Relaxed structures from a DFT study of the intrinsic stacking fault on (111) in a random zinc-blende GaAs0.25Sb0.75 alloy

They can include metastable forms and reference structures, such as a clean host or a free molecule. Learned potentials proposed many of the starting structures, and made any amorphous part.

The alloy (18 As, 72 Ga and 54 Sb atoms), relaxed in r2SCAN:
144
Lattice="12.7658 -7.3704 0 0 14.7407 0 -2.1276 1.2284 20.8793" pbc="T T T"
Ga 6.371 -1.236 0.318
Ga 12.717 -4.875 0.446
Ga 2.258 -1.173 0.364
Ga 10.506 -1.136 0.383
Ga 4.265 2.304 0.367
Ga 2.156 6.169 0.404
Ga 4.389 9.89 0.418
Ga 8.357 9.891 0.375
Ga 8.511 2.347 0.527
Ga 0.047 9.862 0.461
Ga 6.392 6.118 0.649
Ga 10.607 6.127 0.602
Sb 6.396 -1.202 2.991
Sb 10.598 -1.171 3.037
Sb 4.31 2.457 3.014
Sb 8.478 9.758 3.037
Sb 2.092 13.516 3.021
Sb -0.038 2.437 3.08
As 8.523 2.531 3.052
As 10.539 6.099 3.121
Sb 2.206 6.152 3.064
Sb 4.309 9.766 3.078
Sb -0.042 9.873 3.092
As 6.455 6.111 3.157
Ga 10.579 -3.673 3.934
Ga 4.245 -0.002 3.924
Ga 8.484 0.187 3.879
Ga 2.149 3.664 3.921
Ga 6.484 3.726 3.859
Ga 0.024 7.376 3.906
Ga 2.158 11.042 3.926
Ga -0.167 14.652 3.885
Ga 6.405 -3.669 3.953
Ga 10.534 3.742 3.953
Ga 8.505 7.271 4.004
Ga 4.423 7.269 4.053
Sb 4.264 -0.002 6.546
Sb 8.518 0.078 6.515
As 10.599 3.739 6.465
Sb 6.433 3.753 6.523
As 8.493 7.328 6.535
Sb 0.026 7.402 6.522
Sb -0.087 14.701 6.531
Sb 10.584 -3.741 6.578
Sb 2.159 3.717 6.554
As 4.349 7.321 6.569
Sb 2.126 11.021 6.552
Sb 6.386 10.981 6.572
Ga 10.66 1.405 7.333
Ga 8.627 4.983 7.338
Ga 2.292 8.506 7.332
Ga -0.117 12.197 7.344
Ga 8.483 -2.41 7.412
Ga 2.095 1.216 7.402
Ga 6.379 1.283 7.444
Ga -0.032 4.912 7.394
Ga 6.412 8.444 7.429
Ga 4.266 12.269 7.445
Ga 4.292 5.001 7.484
Ga 10.49 8.492 7.485
As 6.407 8.524 9.941
Sb 8.489 -2.497 10.037
Sb 2.11 1.243 10.035
Sb 10.666 1.272 9.977
Sb 0.026 4.872 10.015
As 4.285 4.931 9.994
Sb 8.504 5 9.988
Sb 2.212 8.539 9.974
As 10.556 8.532 10
Sb -0.052 12.308 9.997
Sb 6.368 1.267 10.083
Sb 4.307 12.245 10.071
Ga -0.17 2.359 10.791
Ga 2.257 6.052 10.849
Ga 6.273 6.192 10.79
Ga 4.402 9.719 10.831
Ga 8.48 9.676 10.766
Ga 10.648 -1.225 10.851
Ga 8.535 2.526 10.88
Ga 4.24 2.596 10.941
Ga 0.066 9.838 10.894
Ga 2.135 13.479 10.887
Ga 6.394 -1.21 11.037
Ga 10.613 6.235 10.988
Sb -0.013 2.41 13.428
As 4.26 2.448 13.446
Sb 6.369 6.119 13.447
Sb 8.479 9.806 13.414
Sb 2.129 -1.216 13.524
As 6.349 -1.182 13.513
Sb 10.584 -1.203 13.48
Sb 8.485 2.493 13.505
Sb 2.193 6.1 13.494
As 10.636 6.147 13.495
Sb 4.286 9.822 13.491
Sb 0.011 9.882 13.536
Ga 10.629 -3.697 14.298
Ga 6.374 -3.556 14.317
Ga 8.378 -0.012 14.33
Ga 4.324 0.081 14.291
Ga 2.221 3.572 14.306
Ga 6.255 3.626 14.306
Ga 8.587 7.301 14.286
Ga 0.008 7.364 14.324
Ga -0.106 14.69 14.335
Ga 10.617 3.805 14.417
Ga 4.302 7.378 14.487
Ga 2.177 11.066 14.486
Sb 10.615 -3.697 16.93
As 10.687 3.721 16.916
Sb 8.498 7.317 16.92
Sb 0.057 7.439 16.942
Sb 4.257 -0.002 16.979
Sb 8.477 0.061 16.969
Sb 2.169 3.696 16.956
Sb 6.384 3.703 16.959
As 4.256 7.396 16.96
As 2.148 11.023 16.977
Sb 6.319 11.04 16.961
Sb -0.013 14.685 16.973
Ga 10.658 1.373 17.726
Ga 0.033 12.141 17.742
Ga 8.477 -2.439 17.821
Ga 8.635 4.842 17.792
Ga -0.007 4.941 17.783
Ga 4.282 5.067 17.831
Ga 6.296 8.508 17.788
Ga 2.268 8.655 17.759
Ga 2.12 1.226 17.92
Ga 10.601 8.57 17.856
Ga 4.135 12.238 17.888
Ga 6.346 1.266 18
As 4.229 -2.397 20.405
Sb 8.428 -2.412 20.448
As 2.181 1.19 20.415
Sb 10.608 1.266 20.395
Sb 0.01 4.886 20.425
Sb 2.215 8.624 20.432
Sb 0.075 12.287 20.4
As 6.309 1.237 20.496
Sb 4.269 4.896 20.497
Sb 8.503 4.885 20.467
Sb 6.346 8.59 20.47
Sb 10.633 8.591 20.5

The alloy (18 As, 72 Ga and 54 Sb atoms), relaxed in r2SCAN:
144
Lattice="12.7658 -7.3704 0 0 14.7407 0 0 -2.4568 20.8786" pbc="T T T"
Ga 6.376 -1.236 0.319
Ga 12.718 -4.888 0.447
Ga 8.352 -4.841 0.355
Ga 2.264 -1.177 0.368
Ga 4.283 2.304 0.393
Ga 10.632 6.117 0.425
Ga 2.125 6.17 0.397
Ga 4.378 9.909 0.392
Ga 10.522 -1.124 0.537
Ga 6.385 6.078 0.478
Ga 8.514 2.336 0.565
Ga 0.028 9.844 0.64
Sb 8.49 -4.871 3.012
Sb 2.122 -1.25 3.027
Sb 6.433 -1.205 2.987
Sb 2.068 6.188 3.049
Sb 4.22 9.837 3.039
Sb 12.729 -4.872 3.082
As 10.63 -1.108 3.058
Sb 4.331 2.429 3.056
As 8.586 2.417 3.106
As 12.688 2.429 3.143
Sb 6.407 6.059 3.119
Sb 10.629 6.062 3.071
Ga 12.741 -7.379 3.944
Ga 6.356 -3.657 3.936
Ga 10.6 -3.479 3.852
Ga 4.278 -0.037 3.948
Ga 8.594 0.06 3.874
Ga 2.162 3.694 3.892
Ga 4.257 7.355 3.929
Ga 8.525 7.382 3.93
Ga 1.974 10.987 3.895
Ga 12.664 0.068 3.953
Ga 6.55 3.553 4.041
Ga 10.631 3.573 4.003
Sb 10.645 -3.599 6.496
Sb 8.551 0.073 6.533
As 12.728 0.056 6.464
As 10.615 3.635 6.535
Sb 2.164 3.722 6.512
Sb 2.042 11.027 6.539
Sb 12.727 -7.434 6.584
Sb 6.383 -3.67 6.555
Sb 4.287 0.027 6.573
As 6.478 3.624 6.563
Sb 4.244 7.337 6.554
Sb 8.514 7.292 6.555
Ga 10.752 1.295 7.34
Ga 4.427 4.821 7.33
Ga 0.025 5.09 7.32
Ga 2.006 8.52 7.348
Ga 10.613 -6.095 7.389
Ga 4.217 -2.466 7.428
Ga 8.508 -2.399 7.443
Ga 2.099 1.236 7.397
Ga 8.535 4.757 7.427
Ga 6.394 8.588 7.427
Ga 6.416 1.317 7.501
Ga 12.613 4.803 7.49
As 8.531 4.843 9.941
Sb 10.615 -6.179 10.022
Sb 2.151 1.193 10.018
As 6.407 1.252 10.008
Sb 10.63 1.318 9.99
As 12.678 4.848 10.004
Sb 4.343 4.859 9.972
Sb 0.028 4.962 9.964
Sb 2.074 8.629 10
Sb 4.232 -2.437 10.055
Sb 8.495 -2.411 10.08
Sb 6.435 8.565 10.057
Ga 1.95 -1.322 10.797
Ga 0.004 2.465 10.841
Ga 8.4 2.51 10.795
Ga 6.53 6.041 10.835
Ga 10.605 5.994 10.766
Ga 10.666 -1.159 10.873
Ga 6.368 -1.086 10.946
Ga 4.378 2.374 10.859
Ga 2.194 6.153 10.887
Ga 4.267 9.794 10.887
Ga 8.523 -4.89 11.026
Ga 12.739 2.551 10.992
Sb 2.108 -1.281 13.434
As 6.391 -1.24 13.448
Sb 10.609 6.113 13.418
As 8.482 -4.865 13.505
Sb 12.71 -4.89 13.47
Sb 10.62 -1.198 13.496
Sb 4.314 2.413 13.502
Sb 8.5 2.429 13.452
Sb 6.418 6.139 13.499
Sb 2.145 6.188 13.531
As 0.004 9.826 13.496
Sb 4.268 9.835 13.523
Ga 12.752 -7.377 14.299
Ga 10.509 -3.699 14.329
Ga 6.46 -3.603 14.296
Ga 4.345 -0.118 14.298
Ga 8.392 -0.068 14.301
Ga 10.721 3.606 14.294
Ga 2.124 3.676 14.334
Ga 8.51 7.507 14.314
Ga 2.033 10.993 14.333
Ga 12.752 0.111 14.407
Ga 6.427 3.69 14.486
Ga 4.301 7.382 14.49
Sb 12.739 -7.361 16.931
Sb 4.292 0.006 16.944
Sb 10.634 3.62 16.928
As 0.051 7.397 16.907
Sb 6.396 -3.679 16.989
Sb 10.607 -3.618 16.974
Sb 8.526 0.001 16.953
As 6.377 3.71 16.955
Sb 2.166 3.756 16.956
As 4.263 7.346 16.982
Sb 8.456 7.375 16.954
Sb 2.129 10.991 16.97
Ga 8.425 4.838 17.744
Ga 4.38 4.975 17.746
Ga 10.777 1.132 17.795
Ga 2.128 1.255 17.796
Ga 6.419 1.36 17.791
Ga 12.749 4.898 17.816
Ga 0.005 5.068 17.76
Ga 2.137 8.452 17.766
Ga 10.608 -6.103 17.852
Ga 4.254 -2.457 17.926
Ga 6.259 8.557 17.876
Ga 8.491 -2.426 18.035
As 4.312 -2.494 20.423
Sb 12.711 -2.399 20.447
Sb 2.146 1.195 20.441
Sb 6.41 1.158 20.444
Sb 4.312 4.947 20.408
Sb 8.474 4.92 20.405
Sb 2.154 8.588 20.439
As 6.352 8.666 20.387
Sb 0.028 12.287 20.447
Sb 10.561 -6.069 20.489
As 8.461 -2.461 20.544
Sb 10.65 1.149 20.474

The alloy (18 As, 72 Ga and 54 Sb atoms), relaxed in r2SCAN:
144
Lattice="12.7658 -7.3704 0 0 14.7407 0 2.1276 1.2284 20.8803" pbc="T T T"
Ga 6.363 -1.24 0.323
Ga 10.504 -1.138 0.371
Ga 4.26 2.302 0.382
Ga 8.507 2.315 0.362
Ga 2.131 6.158 0.388
Ga 4.377 9.915 0.403
Ga 8.356 9.88 0.386
Ga 12.72 -4.891 0.456
Ga 2.231 -1.188 0.545
Ga 6.407 6.102 0.468
Ga 12.822 2.495 0.613
Ga 10.638 6.141 0.613
Sb 6.327 -1.235 2.997
Sb 10.639 -1.168 3.022
Sb 4.229 2.403 3.036
Sb 8.57 2.469 3.01
Sb 2.106 6.187 3.04
Sb 12.757 -4.977 3.091
As 12.794 2.566 3.107
Sb 6.457 6.135 3.107
As 10.709 6.123 3.136
Sb 8.509 9.763 3.057
Sb 4.225 9.88 3.052
As 2.063 13.482 3.085
Ga 10.632 -3.67 3.908
Ga 4.096 -0.092 3.905
Ga 8.473 0.01 3.918
Ga 12.756 0.196 3.875
Ga 6.397 3.64 3.925
Ga 2.108 3.69 3.944
Ga 10.735 3.748 3.871
Ga 4.28 7.39 3.905
Ga 12.778 7.261 3.991
Ga 6.394 11.049 3.95
Ga 2.055 11.135 3.951
Ga 8.675 7.272 4.052
Sb 10.63 -3.764 6.54
Sb 4.173 -0.039 6.545
Sb 8.503 0.003 6.542
Sb 12.782 0.079 6.511
Sb 10.686 3.761 6.53
As 12.752 7.321 6.527
Sb 4.283 7.413 6.521
As 2.1 11.117 6.464
Sb 2.093 3.628 6.584
Sb 6.41 3.71 6.558
As 8.606 7.322 6.569
Sb 6.377 11.028 6.569
Ga 12.887 4.982 7.339
Ga 6.55 8.509 7.335
Ga 2.152 8.783 7.335
Ga 8.524 -2.468 7.441
Ga 12.734 -2.42 7.386
Ga 6.346 1.218 7.423
Ga 10.63 1.281 7.428
Ga 4.23 4.923 7.399
Ga 10.669 8.446 7.422
Ga 4.137 12.201 7.362
Ga 1.979 1.118 7.483
Ga 8.541 5.002 7.487
As 10.659 8.526 9.937
Sb 12.735 -2.499 10.019
As 2.038 1.161 9.998
Sb 4.281 4.875 10.018
As 8.534 4.933 9.999
Sb 12.757 4.999 9.988
Sb 6.465 8.538 9.978
Sb 2.153 8.644 9.977
Sb 4.198 12.307 10.008
Sb 8.56 -2.493 10.067
Sb 6.36 1.244 10.05
Sb 10.619 1.268 10.072
Ga 12.732 -5.063 10.763
Ga 4.077 2.359 10.788
Ga 2.131 6.141 10.839
Ga 10.527 6.194 10.789
Ga 8.655 9.723 10.832
Ga 6.389 -1.264 10.886
Ga 12.788 2.524 10.876
Ga 8.497 2.597 10.944
Ga 6.51 6.054 10.863
Ga 4.321 9.835 10.898
Ga 10.649 -1.206 11.033
Ga 2.099 13.607 10.99
Sb 12.738 -4.935 13.412
Sb 4.239 2.407 13.424
As 8.525 2.451 13.45
Sb 10.631 6.123 13.448
Sb 6.388 -1.218 13.52
As 10.61 -1.175 13.511
Sb 12.749 2.491 13.501
Sb 6.451 6.097 13.508
Sb 2.077 6.159 13.47
Sb 8.542 9.83 13.494
Sb 4.273 9.878 13.54
As 2.133 13.518 13.494
Ga 10.633 -3.549 14.309
Ga 4.157 -0.053 14.333
Ga 12.645 -0.015 14.328
Ga 8.576 0.083 14.29
Ga 6.473 3.56 14.3
Ga 10.525 3.629 14.31
Ga 2.118 3.669 14.304
Ga 12.852 7.301 14.285
Ga 4.257 7.36 14.328
Ga 2.114 11.175 14.411
Ga 8.561 7.385 14.488
Ga 6.429 11.072 14.497
Sb 2.102 3.666 16.939
Sb 6.407 3.674 16.947
Sb 12.769 7.316 16.919
Sb 4.298 7.439 16.947
As 2.183 11.096 16.913
Sb 10.574 -3.693 16.95
Sb 4.247 -0.058 16.974
Sb 8.489 -0.004 16.979
Sb 12.745 0.054 16.967
Sb 10.656 3.702 16.962
As 8.51 7.406 16.958
As 6.389 11.035 16.992
Ga 2.144 8.762 17.746
Ga 12.734 -2.445 17.83
Ga 12.915 4.846 17.807
Ga 4.246 4.938 17.782
Ga 8.521 5.054 17.772
Ga 10.57 8.515 17.76
Ga 6.507 8.664 17.75
Ga 4.271 12.156 17.776
Ga 8.39 -2.504 17.89
Ga 2.109 1.192 17.872
Ga 6.357 1.216 17.967
Ga 10.597 1.241 17.96
As 8.488 -2.399 20.406
As 10.559 1.196 20.443
Sb 4.261 4.876 20.424
Sb 8.505 4.863 20.413
Sb 6.443 8.639 20.413
Sb 10.641 8.598 20.431
Sb 2.089 8.669 20.423
Sb 12.686 -2.421 20.46
Sb 2.15 1.212 20.523
As 6.398 1.17 20.479
Sb 12.797 4.885 20.487
Sb 4.299 12.304 20.455

The alloy (18 As, 72 Ga and 54 Sb atoms), relaxed in r2SCAN:
144
Lattice="12.7658 -7.3704 0 0 14.7407 0 0 -2.4568 20.8787" pbc="T T T"
Ga 4.348 -2.402 0.318
Ga 8.38 -2.389 0.312
Ga 6.384 1.131 0.326
Ga 10.647 -6.143 0.401
Ga 12.764 -2.447 0.395
Ga 2.291 1.131 0.379
Ga 4.304 4.937 0.433
Ga 2.104 8.601 0.417
Ga 6.386 8.785 0.366
Ga 10.51 1.158 0.574
Ga 8.498 4.903 0.596
Ga 12.759 4.863 0.568
Sb 10.638 -6.231 3.039
Sb 4.226 -2.439 2.989
Sb 8.499 -2.41 2.978
Sb 12.742 -2.408 3.045
Sb 2.143 1.164 3.029
Sb 6.449 1.275 3.001
Sb 6.404 8.596 3.012
As 10.622 1.285 3.105
Sb 4.327 4.922 3.081
As 8.565 4.85 3.115
As 12.687 4.854 3.072
Sb 2.044 8.633 3.059
Ga 6.378 -3.668 3.916
Ga 10.611 -3.724 3.873
Ga 0.001 -0.175 3.889
Ga 4.332 0.021 3.933
Ga 8.613 0.076 3.902
Ga 2.135 3.676 3.884
Ga 8.505 7.208 3.877
Ga 4.223 7.418 3.915
Ga 1.996 11.141 3.873
Ga 12.631 0.082 3.989
Ga 6.526 3.725 4.025
Ga 10.634 3.676 3.958
Sb 6.381 -3.673 6.549
Sb 10.646 -3.638 6.521
As 12.724 0.064 6.499
Sb 2.151 3.718 6.518
As 10.618 3.663 6.524
Sb 8.498 7.264 6.529
Sb 2.045 11.058 6.536
Sb 12.727 -7.457 6.557
Sb 4.294 0.043 6.572
Sb 8.556 0.078 6.56
As 6.473 3.657 6.567
Sb 4.239 7.347 6.553
Ga 10.752 1.319 7.346
Ga 4.414 4.83 7.341
Ga 0.016 5.085 7.338
Ga 2.009 8.541 7.347
Ga 10.605 -6.133 7.385
Ga 4.224 -2.453 7.433
Ga 8.508 -2.409 7.444
Ga 2.089 1.228 7.392
Ga 8.535 4.761 7.448
Ga 6.395 8.585 7.421
Ga 6.416 1.337 7.498
Ga 12.614 4.807 7.511
Sb 10.611 -6.202 10.019
Sb 2.147 1.188 10.013
As 6.406 1.261 10.008
Sb 10.627 1.328 9.997
As 8.532 4.839 9.958
As 12.678 4.846 10.02
Sb 4.331 4.862 9.981
Sb 0.022 4.954 9.98
Sb 2.074 8.638 10
Sb 4.239 -2.434 10.057
Sb 8.496 -2.417 10.082
Sb 6.437 8.56 10.05
Ga 12.764 -4.919 10.842
Ga 1.954 -1.322 10.798
Ga 8.397 2.512 10.809
Ga 6.525 6.041 10.834
Ga 10.605 5.987 10.788
Ga 10.662 -1.153 10.874
Ga 6.372 -1.079 10.945
Ga 4.373 2.375 10.859
Ga 2.185 6.162 10.894
Ga 4.272 9.795 10.882
Ga 8.524 -4.9 11.024
Ga 12.739 2.551 11.004
Sb 2.118 -1.273 13.432
As 6.396 -1.231 13.449
Sb 10.612 6.116 13.436
As 8.481 -4.87 13.502
Sb 12.708 -4.899 13.472
Sb 10.617 -1.193 13.499
Sb 4.313 2.42 13.503
Sb 8.497 2.437 13.464
Sb 6.41 6.148 13.495
Sb 2.136 6.2 13.54
As 0.003 9.832 13.507
Sb 4.27 9.841 13.517
Ga 12.764 -7.386 14.317
Ga 10.507 -3.702 14.319
Ga 6.462 -3.6 14.288
Ga 4.352 -0.113 14.306
Ga 8.394 -0.06 14.312
Ga 10.721 3.608 14.306
Ga 2.119 3.679 14.326
Ga 8.505 7.501 14.321
Ga 2.037 11.001 14.329
Ga 12.742 0.118 14.424
Ga 6.423 3.702 14.488
Ga 4.298 7.39 14.494
Sb 10.634 3.618 16.94
Sb 2.158 3.75 16.947
As 0.036 7.4 16.927
Sb 12.763 -7.395 16.951
Sb 6.398 -3.684 16.978
Sb 10.603 -3.646 16.959
Sb 4.302 0.006 16.955
Sb 8.52 0.005 16.963
As 6.37 3.727 16.958
As 4.26 7.354 16.987
Sb 8.448 7.355 16.964
Sb 2.143 10.993 16.963
Ga 12.756 -2.316 17.737
Ga 4.358 4.985 17.743
Ga 10.619 -6.143 17.82
Ga 10.759 1.143 17.823
Ga 2.14 1.257 17.802
Ga 6.417 1.389 17.789
Ga 8.427 4.823 17.773
Ga 12.763 4.858 17.845
Ga 2.132 8.464 17.759
Ga 4.269 -2.458 17.925
Ga 6.263 8.561 17.877
Ga 8.494 -2.435 18.002
As 6.359 -6.068 20.373
Sb 10.583 -6.111 20.431
As 4.329 -2.496 20.407
Sb 12.695 -2.416 20.399
Sb 2.169 1.199 20.435
Sb 6.413 1.209 20.423
Sb 8.478 4.909 20.429
Sb 4.288 4.966 20.39
Sb 2.153 8.613 20.412
As 8.474 -2.464 20.486
Sb 10.619 1.176 20.501
Sb 0.048 12.243 20.47

The alloy (18 As, 72 Ga and 54 Sb atoms), relaxed in r2SCAN:
144
Lattice="12.7658 -7.3704 0 0 14.7407 0 2.1276 1.2284 20.8795" pbc="T T T"
Ga 4.345 -2.408 0.334
Ga 8.382 -2.397 0.311
Ga 6.376 1.121 0.314
Ga 12.764 -2.461 0.386
Ga 2.278 1.129 0.39
Ga 4.276 4.941 0.408
Ga 2.113 8.625 0.411
Ga 10.65 8.581 0.447
Ga 6.405 8.775 0.398
Ga 10.495 1.156 0.51
Ga 8.502 4.942 0.563
Ga 12.786 4.882 0.609
Sb 8.504 -2.423 2.977
Sb 12.743 -2.427 3.033
Sb 2.123 1.171 3.048
Sb 6.439 1.261 2.98
As 10.605 1.29 3.012
Sb 4.291 4.923 3.048
Sb 4.222 12.302 3.012
As 8.579 4.91 3.069
As 12.724 4.886 3.128
Sb 10.641 8.491 3.102
Sb 6.429 8.588 3.058
Sb 2.052 8.655 3.052
Ga 10.63 3.681 3.83
Ga 10.617 -3.735 3.887
Ga 4.308 0.03 3.94
Ga 8.624 0.075 3.855
Ga 12.609 0.089 3.859
Ga 2.125 3.667 3.934
Ga 6.535 3.757 3.859
Ga 4.221 7.412 3.892
Ga 6.377 11.078 3.934
Ga 8.523 7.217 4.039
Ga 12.777 7.23 4.031
Ga 2.018 11.136 3.977
Sb 10.623 -3.778 6.535
Sb 8.533 0.013 6.506
Sb 12.753 0.068 6.511
Sb 6.425 3.728 6.521
Sb 10.663 3.749 6.516
Sb 4.272 7.415 6.523
As 2.1 11.121 6.491
Sb 4.207 -0.017 6.58
Sb 2.079 3.621 6.587
As 8.567 7.301 6.576
As 12.75 7.32 6.562
Sb 6.373 11.025 6.567
Ga 12.87 4.971 7.341
Ga 2.135 8.776 7.333
Ga 8.524 -2.459 7.42
Ga 12.721 -2.426 7.398
Ga 6.385 1.239 7.416
Ga 4.229 4.917 7.382
Ga 10.646 8.434 7.421
Ga 6.534 8.508 7.355
Ga 4.145 12.21 7.374
Ga 1.987 1.119 7.501
Ga 10.627 1.283 7.457
Ga 8.532 4.994 7.51
As 10.65 8.522 9.938
Sb 8.562 -2.489 10.05
Sb 12.736 -2.508 10.027
As 2.044 1.16 10.011
Sb 6.381 1.257 10.045
Sb 4.285 4.872 10.005
As 8.535 4.933 10.015
Sb 12.747 4.993 9.993
Sb 6.457 8.544 9.992
Sb 2.145 8.638 9.978
Sb 4.202 12.312 10.018
Sb 10.62 1.271 10.092
Ga 12.728 -5.071 10.77
Ga 4.089 2.36 10.787
Ga 2.132 6.134 10.838
Ga 10.523 6.194 10.801
Ga 8.651 9.728 10.83
Ga 6.398 -1.255 10.88
Ga 12.787 2.522 10.89
Ga 6.505 6.054 10.864
Ga 4.308 9.837 10.905
Ga 10.647 -1.211 11.03
Ga 8.501 2.602 10.965
Ga 2.093 13.602 10.993
Sb 12.733 -4.944 13.421
Sb 4.247 2.408 13.423
Sb 6.393 -1.215 13.515
As 10.605 -1.185 13.506
As 8.525 2.449 13.465
Sb 12.742 2.483 13.513
Sb 6.442 6.098 13.508
Sb 10.623 6.119 13.459
Sb 2.073 6.152 13.469
Sb 8.536 9.83 13.493
Sb 4.26 9.877 13.549
As 2.125 13.511 13.499
Ga 10.63 -3.554 14.314
Ga 4.157 -0.055 14.321
Ga 12.638 -0.027 14.327
Ga 8.584 0.08 14.296
Ga 6.478 3.567 14.311
Ga 10.523 3.627 14.323
Ga 2.121 3.662 14.303
Ga 12.846 7.293 14.297
Ga 4.25 7.357 14.333
Ga 2.102 11.171 14.427
Ga 8.551 7.386 14.489
Ga 6.424 11.075 14.491
Sb 2.124 3.66 16.939
Sb 12.765 7.311 16.931
As 2.167 11.089 16.93
Sb 10.576 -3.688 16.956
Sb 4.267 -0.054 16.957
Sb 8.519 -0.001 16.983
Sb 12.739 0.035 16.968
Sb 6.436 3.692 16.958
Sb 10.656 3.701 16.975
Sb 4.296 7.437 16.952
As 8.502 7.418 16.961
As 6.389 11.047 16.986
Ga 2.128 8.739 17.74
Ga 6.493 8.68 17.748
Ga 12.749 -2.466 17.828
Ga 2.121 1.178 17.847
Ga 12.899 4.843 17.833
Ga 4.266 4.937 17.789
Ga 8.547 5.079 17.799
Ga 10.561 8.523 17.757
Ga 4.261 12.159 17.753
Ga 8.39 -2.496 17.89
Ga 6.39 1.227 17.931
Ga 10.62 1.247 17.987
As 8.485 -2.392 20.392
Sb 12.71 -2.445 20.443
As 6.444 1.184 20.414
Sb 14.834 1.265 20.399
Sb 4.287 4.871 20.416
Sb 8.536 4.899 20.433
Sb 10.614 8.615 20.411
Sb 6.422 8.664 20.397
Sb 4.28 12.313 20.406
Sb 2.17 1.188 20.478
As 10.59 1.21 20.463
Sb 12.764 4.884 20.51

The alloy (18 As, 72 Ga and 54 Sb atoms), relaxed in r2SCAN:
144
Lattice="12.7658 -7.3704 0 0 14.7407 0 -2.1276 1.2284 20.8798" pbc="T T T"
Ga 4.355 -2.405 0.309
Ga 8.38 -2.397 0.323
Ga 6.379 1.126 0.304
Ga 2.29 1.137 0.374
Ga -0.006 4.902 0.387
Ga 4.282 4.962 0.421
Ga 2.135 8.596 0.428
Ga 10.632 8.593 0.415
Ga 6.383 8.766 0.418
Ga 10.497 1.163 0.532
Ga 8.507 4.938 0.6
Ga 0.001 12.235 0.566
Sb 4.237 -2.444 2.975
Sb 8.503 -2.427 2.994
Sb 2.142 1.181 3.025
Sb 6.446 1.267 2.966
As 10.608 1.296 3.042
Sb -0.028 4.934 3.034
As 8.578 4.909 3.121
Sb 4.301 4.957 3.069
Sb 10.618 8.504 3.058
Sb 2.094 8.613 3.075
Sb 6.394 8.571 3.091
As -0.063 12.231 3.068
Ga -0.143 7.453 3.849
Ga 6.373 -3.678 3.936
Ga 10.614 -3.742 3.912
Ga 4.324 0.017 3.908
Ga 8.617 0.077 3.866
Ga 2.145 3.687 3.911
Ga 10.633 3.683 3.908
Ga 6.514 3.751 3.879
Ga 2.014 11.13 3.857
Ga 0 14.587 3.872
Ga 8.511 7.246 4.04
Ga 4.237 7.392 4.096
Sb 4.277 0.007 6.542
Sb 8.547 0.063 6.518
As 10.628 3.727 6.452
Sb 6.431 3.761 6.544
Sb -0.004 7.417 6.493
Sb 2.109 11.042 6.513
Sb -0.062 14.695 6.534
Sb 10.582 -3.753 6.571
Sb 2.145 3.72 6.557
As 4.309 7.346 6.61
As 8.482 7.319 6.568
Sb 6.377 10.979 6.57
Ga 8.644 4.968 7.337
Ga 2.252 8.533 7.337
Ga 8.481 -2.42 7.417
Ga 2.105 1.219 7.414
Ga 6.396 1.278 7.436
Ga 10.663 1.41 7.364
Ga -0.048 4.926 7.384
Ga 6.396 8.449 7.448
Ga -0.112 12.198 7.367
Ga 4.255 12.274 7.429
Ga 4.275 5.009 7.492
Ga 10.497 8.484 7.483
Sb 8.487 -2.506 10.041
Sb 2.115 1.249 10.043
Sb 10.661 1.276 10
Sb 0.02 4.879 10.006
As 4.278 4.937 10.002
Sb 8.509 4.995 9.99
As 6.4 8.526 9.956
As 10.56 8.529 10
Sb 2.189 8.554 9.98
Sb -0.055 12.31 10.014
Sb 6.374 1.267 10.077
Sb 4.298 12.246 10.057
Ga -0.168 2.364 10.787
Ga 6.275 6.189 10.792
Ga 4.39 9.723 10.832
Ga 8.484 9.669 10.775
Ga 10.644 -1.229 10.853
Ga 8.532 2.527 10.894
Ga 4.247 2.598 10.943
Ga 2.247 6.062 10.85
Ga 0.056 9.844 10.921
Ga 2.137 13.483 10.886
Ga 6.391 -1.212 11.027
Ga 10.612 6.235 10.998
Sb -0.005 2.408 13.425
As 4.272 2.447 13.448
Sb 8.489 9.797 13.425
Sb 2.14 -1.215 13.52
As 6.354 -1.186 13.504
Sb 10.587 -1.216 13.481
Sb 8.489 2.487 13.515
Sb 2.189 6.102 13.496
Sb 6.375 6.115 13.451
As 10.641 6.143 13.504
Sb 4.282 9.828 13.492
Sb 0.01 9.882 13.56
Ga 10.638 -3.706 14.312
Ga 6.378 -3.557 14.309
Ga 8.383 -0.023 14.328
Ga 4.333 0.08 14.293
Ga 2.228 3.571 14.301
Ga 6.263 3.625 14.318
Ga 8.592 7.293 14.301
Ga -0.002 7.36 14.335
Ga -0.096 14.686 14.329
Ga 10.614 3.803 14.433
Ga 4.3 7.381 14.479
Ga 2.174 11.078 14.496
Sb 10.632 -3.708 16.946
As 10.669 3.719 16.935
Sb 8.5 7.313 16.936
As 4.242 7.414 16.95
Sb 4.263 -0.003 16.983
Sb 8.48 0.041 16.967
Sb 2.178 3.696 16.952
Sb 6.385 3.697 16.971
Sb 0.033 7.44 16.953
As 2.132 11.049 16.987
Sb 6.317 11.047 16.952
Sb 0.005 14.682 16.965
Ga 2.238 8.679 17.73
Ga 8.487 -2.46 17.819
Ga 10.633 1.371 17.753
Ga 8.626 4.839 17.821
Ga 0.013 4.942 17.792
Ga 4.285 5.083 17.807
Ga 6.293 8.518 17.764
Ga 0.002 12.152 17.763
Ga 2.133 1.229 17.918
Ga 10.627 8.55 17.851
Ga 4.137 12.24 17.891
Ga 6.362 1.247 17.993
As 4.236 -2.402 20.394
Sb 8.449 -2.435 20.43
As 2.195 1.187 20.397
Sb 10.58 1.266 20.417
Sb 0.041 4.882 20.42
Sb 4.283 4.908 20.446
Sb 6.342 8.607 20.423
Sb 2.173 8.66 20.374
Sb 0.029 12.294 20.416
As 6.339 1.211 20.472
Sb 8.489 4.876 20.495
Sb -2.086 15.933 20.479
